Relaxed structures from a DFT study of a C dangling bond (backed by three Si) near the interface of Al2O3 on 4H-SiC(0001)

They can include metastable forms and reference structures, such as a clean host or a free molecule. Learned potentials proposed many of the starting structures, and made any amorphous part.

A reaction's end (Al50C75H5O81Si75, charge +1), relaxed in HSE06:
286
Lattice="11.0974 0 0 -0.4268 11.0892 0 0.2194 0.2714 24.2736" pbc="T T T"
C 8.169 0.783 0.138
C 10.313 3.078 0.217
C 7.306 3.745 0.216
C 4.278 4.441 0.185
C 6.486 6.665 0.231
C 0.416 8.214 0.21
C 5.575 9.621 0.207
C 0.036 0.051 0.297
C 5.168 1.515 0.328
C 3.416 7.522 0.294
C 2.578 10.481 0.29
C 2.212 2.337 0.367
C 1.278 5.237 0.367
C 9.454 5.986 0.447
C 8.635 8.895 0.424
Si 6.473 0.262 0.829
Si 8.595 2.516 0.803
Si 4.725 6.192 0.786
Si 0.453 1.826 0.851
Si 5.6 3.268 0.859
Si 7.724 5.443 0.919
Si 1.69 7.013 0.879
Si 6.843 8.398 0.885
Si 3.904 9.21 0.929
Si 0.871 9.893 0.915
Si 8.988 10.689 0.911
Si 3.483 1.073 0.998
Si 2.626 4.054 1.005
Si 10.701 4.734 1.068
Si 9.93 7.689 1.063
C 6.457 0.289 2.741
C 8.591 2.513 2.729
C 4.725 6.219 2.717
C 3.463 1.053 2.837
C 0.478 1.78 2.756
C 5.595 3.264 2.758
C 2.606 4.017 2.848
C 7.724 5.465 2.798
C 1.738 6.96 2.783
C 6.876 8.424 2.769
C 3.877 9.2 2.797
C 0.904 9.913 2.795
C 9.001 10.652 2.788
C 10.71 4.729 2.893
C 9.881 7.69 2.892
Si 1.747 0.549 3.426
Si 9.859 1.294 3.405
Si 6.882 2.022 3.378
Si 3.904 2.784 3.444
Si 8.988 4.224 3.443
Si 6.008 4.989 3.401
Si 3.035 5.749 3.425
Si 8.148 7.191 3.438
Si 5.161 7.938 3.395
Si 2.176 8.682 3.431
Si 10.292 9.433 3.449
Si 7.296 10.154 3.412
Si 4.332 10.906 3.432
Si 0.901 3.492 3.459
Si 0.06 6.46 3.49
C 1.751 0.549 5.311
C 9.864 1.295 5.3
C 6.876 2.023 5.281
C 3.896 2.772 5.322
C 0.905 3.496 5.333
C 9 4.237 5.324
C 6.013 4.991 5.294
C 3.037 5.734 5.314
C 8.15 7.202 5.319
C 5.163 7.94 5.292
C 2.18 8.678 5.317
C 10.292 9.432 5.324
C 7.299 10.155 5.299
C 4.318 10.9 5.312
C 0.054 6.459 5.354
Si 6.451 0.3 5.928
Si 3.462 1.043 5.934
Si 0.474 1.775 5.945
Si 8.573 2.515 5.936
Si 5.607 3.264 5.927
Si 2.613 4.003 5.943
Si 7.721 5.477 5.937
Si 4.742 6.221 5.938
Si 9.861 7.701 5.944
Si 6.868 8.433 5.936
Si 3.889 9.173 5.938
Si 0.904 9.912 5.944
Si 9.004 10.659 5.933
Si 10.715 4.729 5.954
Si 1.76 6.955 5.96
C 6.443 0.295 7.808
C 3.462 1.043 7.813
C 0.479 1.773 7.824
C 8.57 2.515 7.82
C 5.61 3.267 7.811
C 2.614 4 7.825
C 10.716 4.73 7.831
C 7.733 5.483 7.812
C 4.746 6.22 7.821
C 1.759 6.947 7.837
C 9.863 7.704 7.814
C 6.867 8.434 7.816
C 3.887 9.174 7.827
C 0.909 9.903 7.822
C 9.004 10.659 7.812
Si 8.138 0.788 8.446
Si 5.174 1.539 8.429
Si 10.282 2.998 8.441
Si 4.326 4.493 8.445
Si 9.438 5.982 8.449
Si 8.575 8.93 8.444
Si 10.721 11.131 8.439
Si 2.191 2.274 8.452
Si 7.312 3.775 8.461
Si 1.329 5.22 8.466
Si 6.457 6.706 8.462
Si 3.464 7.448 8.462
Si 0.474 8.176 8.457
Si 5.594 9.661 8.467
Si 2.61 10.413 8.458
C 8.116 0.782 10.34
C 5.175 1.551 10.298
C 10.271 2.984 10.317
C 4.329 4.486 10.336
C 9.457 5.999 10.317
C 6.464 6.701 10.343
C 0.484 8.162 10.346
C 8.57 8.937 10.318
C 10.726 11.116 10.317
C 2.197 2.279 10.36
C 7.324 3.797 10.373
C 1.327 5.202 10.368
C 3.455 7.441 10.354
C 5.583 9.653 10.369
C 2.609 10.425 10.359
Si 0.472 1.76 10.9
Si 8.556 2.503 10.897
Si 5.624 3.266 10.918
Si 2.627 4.002 10.947
Si 10.687 4.723 10.943
Si 4.763 6.218 10.946
Si 0.905 9.883 10.947
Si 8.997 10.655 10.903
Si 6.401 0.293 10.979
Si 3.489 1.067 10.959
Si 7.786 5.542 11.034
Si 1.752 6.918 10.964
Si 9.857 7.722 10.954
Si 6.872 8.42 10.997
Si 3.873 9.163 10.954
H 0.494 1.712 12.376
H 4.731 6.189 12.437
O 10.576 4.655 12.526
O 9.081 10.735 12.537
O 6.173 0.344 12.608
O 3.636 1.16 12.638
O 8.446 2.448 12.56
O 5.62 3.193 12.591
O 2.788 4.017 12.628
O 1.838 6.87 12.627
O 9.749 7.896 12.605
O 6.907 8.284 12.594
O 3.741 9.251 12.608
O 0.886 9.69 12.591
O 8.001 5.71 12.663
Al 4.035 2.913 13.55
Al 8.117 7.423 13.535
Al 4.238 10.828 13.46
Al 2.02 8.487 13.649
Al 9.57 1.042 13.742
Al 6.91 2.365 13.74
Al 9.365 4.085 13.657
Al 10.165 9.438 13.664
Al 2.559 5.42 13.921
O 10.332 2.608 14.145
O 10.476 11.113 14.411
O 7.961 1.031 14.588
O 5.152 1.966 14.64
O 7.744 3.767 14.583
O 8.698 8.906 14.591
O 2.713 10.138 14.591
O 3.937 4.393 14.727
O 2.881 7.08 14.719
O 0.481 8.766 14.746
O 2.028 1.663 14.89
Al 1.09 11.043 14.854
O 1.275 4.54 14.955
Al 0.714 2.792 15.055
O 9.773 5.202 15.061
O 5.134 10.473 15.124
O 7.644 6.815 15.23
Al 7.967 5.131 15.706
Al 6.675 11.179 15.738
Al 0.151 5.477 15.968
Al 3.808 9.615 16.046
Al 4.74 1.369 16.234
Al 8.151 8.374 16.181
Al 4.439 4.379 16.41
Al 2.84 7.152 16.472
Al 0.394 8.613 16.545
O 10.977 2.384 16.648
O 0.972 6.884 16.61
O 0.594 10.668 16.613
O 6.222 4.365 16.76
O 4.522 8.011 16.816
O 2.299 8.873 16.835
O 6.401 1.359 16.896
O 7.36 10.009 16.854
O 3.469 11.116 17.02
O 4.047 2.761 17.137
O 9.722 8.468 17.096
O 8.866 5.039 17.322
O 3.25 5.527 17.266
Al 0.253 0.932 17.557
O 0.338 4.705 17.636
Al 6.858 2.937 17.675
Al 10.042 3.555 17.745
O 7.294 7.446 17.7
Al 1.928 10.429 17.845
O 8.537 2.602 18.078
Al 5.63 7.782 18.177
Al 8.613 6.447 18.347
O 1.847 1.072 18.413
Al 1.875 5.158 18.408
Al 3.275 2.101 18.574
O 0.571 9.078 18.644
Al 7.095 10.35 18.608
O 9.684 11.215 18.551
Al 9.888 9.048 18.85
O 5.556 9.479 18.888
O 2.367 3.538 19.212
O 10.624 2.622 19.254
O 2.734 9.946 19.311
Al 9.162 1.454 19.395
O 6.175 3.45 19.354
O 9.783 7.252 19.394
O 7.375 0.806 19.549
O 4.597 1.18 19.497
O 5.357 6.46 19.503
O 8.199 9.333 19.505
O 1.69 6.428 19.677
Al 4.318 10.464 19.674
O 8.12 5.521 19.78
Al 1.78 8.428 19.83
Al 6.464 5.105 19.933
Al 1.002 2.835 20.136
Al 5.933 2.046 20.45
O 3.333 8.104 20.663
Al 9.441 6.298 20.904
Al 4.414 6.877 21.033
O 1.486 1.375 21.128
O 10.14 9.641 21.112
O 9.621 1.133 21.204
O 0.669 4.194 21.197
Al 8.421 9.2 21.237
Al 1.511 5.818 21.423
O 4.508 10.317 21.447
O 1.372 9.204 21.484
Al 10.724 11.326 21.506
O 4.443 2.56 21.614
O 3.426 5.465 21.606
O 11.025 6.9 21.719
O 8.256 7.413 21.702
O 7.225 2.333 21.791
O 6.435 5.132 21.777
O 5.712 7.866 21.843
O 9.247 4.734 22.023
O 7.265 10.333 21.968
Al 3.022 1.456 22.138
Al 3.025 9.346 22.056
Al 8.267 0.932 22.393
Al 7.666 3.954 22.524
Al 0.044 8.602 22.5
Al 5.733 9.578 22.52
Al 3.958 4.072 22.629
Al 6.829 6.752 22.57
Al 10.839 4.235 22.744
H 8.845 7.994 23.093
O 2.738 10.98 23.063
O 2.626 2.827 23.187
O 1.212 5.29 23.225
O 3.533 8.091 23.163
O 10.861 11.097 23.177
O 9.174 8.899 23.272
H 5.369 1.778 23.508
H 9.772 6.28 23.634
